Relaxed surfaces of HfPtZn (Cmcm)

Miller indices refer to the conventional cell with roughly a = 4.3 Å, b = 9.0 Å, c = 5.2 Å. A slab's termination, or an adsorbate's site, needn't be the most stable one. Unless it was free, the lattice is the bulk crystal's, which may come from another functional.

A (010) slab (6 Hf, 6 Pt and 6 Zn atoms), relaxed in PBEsol with the first 6 atoms held:
18
Lattice="4.2945 0 0 0 5.2076 0 0 0 27.513" pbc="T T F"
Zn 2.147 0 11.994
Zn 2.147 2.604 11.994
Pt 0 3.906 12.962
Hf 0 1.302 13.829
Hf 2.147 3.906 14.653
Pt 2.147 1.302 15.519
Zn 0 0.059 7.647
Zn 0 2.545 7.647
Pt 2.147 3.906 8.446
Hf 2.147 1.302 9.311
Hf 0 3.906 10.132
Pt 0 1.302 11.002
Zn 0 2.608 16.468
Zn 0 5.203 16.468
Pt 2.147 3.906 17.519
Hf 2.147 1.302 18.365
Hf 0 3.906 19.096
Pt 0 1.302 19.89

A (010) slab (12 Hf, 12 Pt and 12 Zn atoms), relaxed in PBEsol:
36
Lattice="5.2076 0 0 0 8.589 0 0 0 28.4815" pbc="T T F"
Zn 0.069 8.586 7.566
Zn 2.535 8.586 7.566
Pt 3.906 2.046 8.532
Pt 3.906 6.541 8.537
Hf 1.302 2.162 9.352
Hf 1.302 6.428 9.358
Hf 3.906 0.001 10.147
Hf 3.906 4.293 10.072
Pt 1.302 0.001 10.987
Pt 1.302 4.293 10.965
Zn 0.005 2.144 12
Zn 2.598 2.144 12
Zn 0.01 6.445 12.01
Zn 2.594 6.445 12.01
Pt 3.906 4.292 12.904
Pt 3.906 0.003 12.959
Hf 1.302 0.017 13.846
Hf 1.302 4.277 13.831
Hf 3.906 6.425 14.635
Hf 3.906 2.164 14.651
Pt 1.302 6.439 15.523
Pt 1.302 2.15 15.578
Zn 2.609 4.298 16.481
Zn 5.202 4.298 16.481
Zn 2.614 8.586 16.472
Zn 5.197 8.586 16.472
Pt 3.906 2.148 17.516
Pt 3.906 6.441 17.495
Hf 1.302 6.441 18.335
Hf 1.302 2.149 18.41
Hf 3.906 0.014 19.124
Hf 3.906 4.28 19.13
Pt 1.302 4.396 19.95
Pt 1.302 8.49 19.944
Zn 2.673 6.445 20.915
Zn 5.138 6.445 20.915

A (130) slab (10 Hf, 10 Pt and 10 Zn atoms), relaxed in PBEsol:
30
Lattice="5.2076 0 0 0 7.8543 0 0 0 25.6968" pbc="T T F"
Pt 1.302 4.912 7.538
Zn 2.642 7.18 7.812
Zn 5.17 7.18 7.812
Hf 1.302 2.201 7.851
Hf 3.906 4.314 8.225
Pt 3.906 1.568 8.377
Pt 1.302 0.445 9.957
Hf 1.302 5.571 10.013
Zn 0 2.758 10.396
Zn 2.604 2.758 10.396
Hf 3.906 7.789 10.698
Pt 3.906 5.071 10.806
Pt 1.302 3.954 12.399
Hf 1.302 1.206 12.584
Zn 0 6.234 12.848
Zn 2.604 6.234 12.848
Hf 3.906 3.408 13.112
Pt 3.906 0.66 13.297
Pt 1.302 7.397 14.89
Hf 1.302 4.68 14.998
Zn 0 1.856 15.301
Zn 2.603 1.856 15.301
Pt 3.906 4.169 15.74
Hf 3.906 6.898 15.684
Pt 1.302 3.046 17.32
Hf 1.302 0.3 17.472
Hf 3.906 2.413 17.845
Zn 0.038 5.289 17.885
Zn 2.566 5.289 17.885
Pt 3.906 7.556 18.159

A (001) slab (12 Hf, 12 Pt and 12 Zn atoms), relaxed in PBEsol:
36
Lattice="4.2945 0 0 0 8.9877 0 0 0 30.6227" pbc="T T F"
Zn 0 0.045 7.734
Pt 0 3.303 8.818
Pt 2.147 7.9 8.797
Hf 2.147 1.694 8.924
Hf 0 6.243 8.904
Zn 2.147 4.528 9.818
Zn 0 8.827 10.248
Hf 0 2.634 11.352
Pt 0 5.408 11.434
Hf 2.147 7.097 11.38
Pt 2.147 0.95 11.462
Zn 2.147 4.438 12.629
Zn 0 0.01 12.768
Hf 2.147 1.844 14.043
Pt 0 3.534 13.973
Hf 0 6.333 14.03
Pt 2.147 8.01 14.004
Zn 2.147 4.498 15.283
Zn 0 8.984 15.339
Hf 0 2.65 16.58
Pt 0 5.471 16.618
Hf 2.147 7.148 16.592
Pt 2.147 0.96 16.65
Zn 2.147 4.483 17.855
Zn 0 0.056 17.993
Pt 0 3.544 19.161
Hf 0 6.385 19.242
Pt 2.147 8.073 19.189
Hf 2.147 1.86 19.271
Zn 2.147 4.654 20.375
Zn 0 8.954 20.805
Hf 0 2.8 21.699
Hf 2.147 7.238 21.719
Pt 2.147 1.191 21.805
Pt 0 5.582 21.826
Zn 2.147 4.449 22.888

A (011) slab (10 Hf, 10 Pt and 10 Zn atoms), relaxed in PBEsol:
30
Lattice="4.2945 0 0 0 10.3873 0 0 0 25.2935" pbc="T T F"
Pt 0 4.105 7.791
Zn 2.147 2.586 8.006
Hf 2.147 10.014 8.045
Zn 0 7.637 8.092
Hf 2.147 5.499 8.489
Pt 0 1.104 8.567
Pt 2.147 7.971 9.65
Hf 0 3.459 10.271
Zn 2.147 1.257 10.371
Zn 0 6.563 10.517
Hf 0 9.55 10.473
Pt 2.147 4.963 11.065
Pt 0 1.428 12.116
Hf 2.147 7.453 12.417
Zn 0 5.166 12.647
Zn 2.147 10.36 12.647
Hf 2.147 2.878 12.876
Pt 0 8.904 13.177
Pt 2.147 5.369 14.228
Hf 0 0.781 14.821
Zn 0 3.769 14.776
Zn 2.147 9.075 14.923
Hf 0 6.873 15.023
Pt 2.147 2.361 15.643
Pt 0 9.228 16.727
Hf 2.147 4.833 16.805
Hf 2.147 0.318 17.248
Zn 0 2.694 17.202
Zn 2.147 7.745 17.287
Pt 0 6.227 17.502

A (021) slab (20 Hf, 20 Pt and 20 Zn atoms), relaxed in PBEsol:
60
Lattice="7.2058 0 0 -2.5594 8.1988 0 0 0 32.011" pbc="T T F"
Zn 0.103 0.031 7.592
Hf 1.311 2.664 8.254
Hf 0.029 6.75 8.26
Pt 6.124 1.885 9.078
Zn 4.049 3.511 9.102
Pt 4.822 6.031 9.09
Pt 3.074 0.966 9.244
Pt 1.818 5.058 9.228
Zn 2.673 7.584 9.157
Hf 0.689 0.213 10.339
Hf -0.607 4.311 10.303
Zn 2.134 2.922 10.912
Zn 0.833 7.001 10.925
Hf 4.838 1.509 11.454
Hf 3.558 5.611 11.467
Pt 2.424 0.758 12.497
Pt 1.14 4.852 12.494
Zn 0.268 2.333 12.626
Zn -1.014 6.431 12.632
Pt 5.302 3.904 12.672
Pt 4.013 8.002 12.69
Hf 2.892 3.154 13.749
Hf 1.605 7.247 13.756
Zn 5.592 1.751 14.297
Zn 4.317 5.842 14.303
Hf 1.112 0.347 14.854
Hf -0.166 4.447 14.856
Pt 4.618 3.69 15.897
Pt 3.338 7.791 15.892
Zn 3.722 1.164 15.999
Zn 2.445 5.26 16.012
Pt 1.549 2.734 16.114
Pt 0.27 6.832 16.119
Hf 6.333 1.977 17.155
Hf 5.055 6.077 17.157
Zn 1.85 0.582 17.708
Zn 0.575 4.673 17.714
Hf 3.275 3.27 18.262
Hf 2.002 7.376 18.255
Pt 0.865 2.52 19.339
Pt -0.405 6.621 19.321
Zn 5.899 4.091 19.385
Zn 4.622 8.192 19.379
Pt 5.027 1.572 19.517
Pt 3.743 5.666 19.514
Hf 2.609 0.813 20.544
Hf 1.329 4.915 20.557
Zn 4.033 3.502 21.099
Zn 2.774 7.622 21.086
Hf -0.432 2.113 21.708
Hf -1.728 6.211 21.672
Pt 4.349 1.366 22.783
Pt 3.092 5.458 22.767
Pt 1.345 0.393 22.921
Zn 2.118 2.913 22.909
Pt 0.043 4.539 22.933
Zn 0.934 7.039 22.854
Hf 4.856 3.76 23.757
Hf 3.579 7.872 23.751
Zn -1.142 6.393 24.419
